Relaxed point defects in ZnCd4S5 (I-4m2)

Each is one defect in a periodic cell, named by the atoms that it adds and removes. Nearby atoms may have rearranged, and its site needn't be the most stable one. Unless it was free, the lattice is the bulk crystal's, which may come from another functional.

One Zn vacancy (Cd72S90Zn17, charge -2), relaxed in r2SCAN+rVV10:
179
Lattice="-12.1446 -12.1446 0 -2.0241 -10.1205 14.5196 -16.1928 8.0964 0" pbc="T T T"
Zn -8.116 -8.109 0.004
Zn -16.176 -4.056 0.006
Zn -20.218 -4.046 0
Zn -12.14 -4.022 0.002
Zn -20.247 -0.004 0.002
Zn -12.163 0.018 0
Zn -8.119 0.004 0.01
Zn -12.158 4.066 0.006
Zn -12.151 -8.085 0.081
Zn -16.193 4.043 0.073
S -12.146 -10.091 1.118
S -16.195 6.044 1.118
S -16.212 -10.113 1.213
S -24.273 -6.07 1.217
S -20.232 -6.072 1.22
S -16.192 -6.073 1.22
S -8.097 -6.069 1.219
S -12.147 -6.01 1.231
S -24.272 -2.024 1.215
S -20.233 -2.026 1.225
S -16.193 -2.036 1.217
S -12.153 -2.001 1.22
S -8.107 -2.026 1.223
S -4.068 -2.027 1.211
S -20.244 2.018 1.216
S -16.196 1.97 1.227
S -12.152 2.028 1.222
S -8.11 2.028 1.225
Cd -14.084 -10.128 2.621
Cd -10.207 -10.122 2.623
Cd -26.401 -6.06 2.623
Cd -1.941 -2.02 2.621
Cd -18.202 -10.121 2.723
Cd -22.28 -6.065 2.725
Cd -18.211 -6.076 2.735
Cd -14.166 -6.092 2.74
Cd -10.125 -6.091 2.736
Cd -6.071 -6.076 2.73
Cd -22.283 -2.025 2.727
Cd -18.216 -2.018 2.74
Cd -14.174 -2.023 2.739
Cd -10.125 -2.029 2.733
Cd -6.057 -2.027 2.722
Cd -18.217 2.041 2.734
Cd -14.181 2.046 2.739
Cd -10.132 2.034 2.735
S -18.23 -12.146 4.241
S -14.173 -12.145 4.185
S -10.11 -12.14 4.188
S -26.309 -8.071 4.229
S -22.26 -8.091 4.25
S -18.223 -8.099 4.248
S -14.18 -8.121 4.231
S -10.107 -8.117 4.232
S -10.128 -4.051 4.246
S -6.08 -4.051 4.246
S -18.215 -4.047 4.249
S -14.178 -4.049 4.248
S -2.034 -4.026 4.226
S -18.217 0.005 4.248
S -14.178 0.003 4.247
S -10.132 0 4.244
S -6.058 -8.097 4.251
S -22.25 -4.046 4.25
Cd -20.246 -12.146 5.748
Cd -16.164 -12.146 5.706
Cd -12.142 -12.144 5.671
Cd -28.341 -8.091 5.72
Cd -24.303 -8.087 5.741
Cd -16.185 -8.096 5.745
Cd -12.144 -8.107 5.717
Cd -8.1 -8.107 5.745
Cd -24.316 -4.043 5.716
Cd -4.038 -4.049 5.742
Cd -20.241 -8.088 5.76
Cd -12.151 -4.052 5.757
Cd -8.1 -4.055 5.753
Cd -20.238 -4.039 5.771
Cd -16.196 -4.041 5.772
Cd -20.236 -0.004 5.772
Cd -16.199 0.001 5.769
Cd -12.156 0 5.758
S -16.196 -14.158 7.247
S -12.142 -14.152 7.231
S -16.192 -10.132 7.247
S -12.139 -10.135 7.234
S -24.297 -10.114 7.258
S -20.246 -10.123 7.262
S -8.081 -10.129 7.261
S -24.282 -6.061 7.251
S -20.231 -6.071 7.274
S -16.204 -6.077 7.268
S -12.149 -6.088 7.252
S -8.093 -6.077 7.263
S -4.039 -6.064 7.269
S -20.225 -2.022 7.288
S -16.208 -2.02 7.282
S -12.161 -2.026 7.268
S -8.106 -2.025 7.261
S -16.202 2.04 7.259
Cd -14.159 -14.167 8.747
Cd -10.124 -14.16 8.749
Cd -14.157 -10.124 8.746
Cd -18.213 -14.168 8.76
Cd -26.325 -10.122 8.777
Cd -22.275 -10.12 8.77
Cd -18.21 -10.12 8.761
Cd -10.12 -10.122 8.752
Cd -6.067 -10.123 8.8
Cd -22.267 -6.059 8.778
Cd -14.172 -6.067 8.774
Cd -10.125 -6.078 8.764
Cd -6.065 -6.083 8.778
Cd -2.019 -6.097 8.804
Cd -18.215 -6.042 8.811
Cd -18.216 -2.021 8.848
Cd -14.183 -2.022 8.805
Cd -10.132 -2.028 8.774
S -18.219 -16.184 10.273
S -14.166 -16.176 10.269
S -26.337 -12.131 10.289
S -22.274 -12.146 10.278
S -18.221 -12.145 10.275
S -14.162 -12.144 10.267
S -10.118 -12.141 10.272
S -26.313 -8.08 10.268
S -22.268 -8.099 10.274
S -18.218 -8.108 10.275
S -14.167 -8.109 10.267
S -10.119 -8.101 10.274
S -6.049 -8.089 10.291
S -22.244 -4.056 10.294
S -18.217 -4.052 10.333
S -14.192 -4.06 10.287
S -10.127 -4.055 10.278
S -18.215 0.012 10.331
Cd -20.242 -16.2 11.788
Cd -16.187 -16.209 11.791
Cd -12.145 -16.207 11.793
Cd -24.313 -12.145 11.789
Cd -20.248 -12.147 11.787
Cd -16.188 -12.145 11.779
Cd -12.138 -12.138 11.784
Cd -8.081 -12.138 11.785
Cd -24.293 -8.095 11.79
Cd -20.242 -8.078 11.796
Cd -16.192 -8.075 11.791
Cd -12.145 -8.092 11.785
Cd -8.078 -8.103 11.783
Cd -12.168 -4.042 11.787
Cd -28.344 -12.225 11.898
Cd -4.04 -8.181 11.897
Cd -20.236 -3.961 11.898
Cd -16.199 -3.964 11.896
S -20.248 -18.218 13.3
S -16.195 -18.196 13.305
S -12.148 -18.195 13.308
S -24.235 -14.167 13.293
S -20.219 -14.172 13.304
S -16.184 -14.161 13.296
S -12.144 -14.158 13.295
S -8.103 -14.168 13.3
S -24.291 -10.116 13.305
S -20.245 -10.129 13.297
S -16.2 -10.125 13.29
S -12.164 -10.115 13.306
S -8.156 -10.119 13.296
S -20.245 -6.089 13.307
S -16.188 -6.089 13.306
S -12.146 -6.074 13.3
S -28.314 -14.168 13.396
S -4.078 -10.119 13.403
Zn -26.313 -14.168 14.442
Zn -6.082 -10.115 14.448
Zn -18.207 -18.227 14.514
Zn -10.122 -14.172 14.518
Zn -6.064 -14.158 14.518
Zn -18.22 -10.136 14.514
Zn -10.127 -6.072 14.515
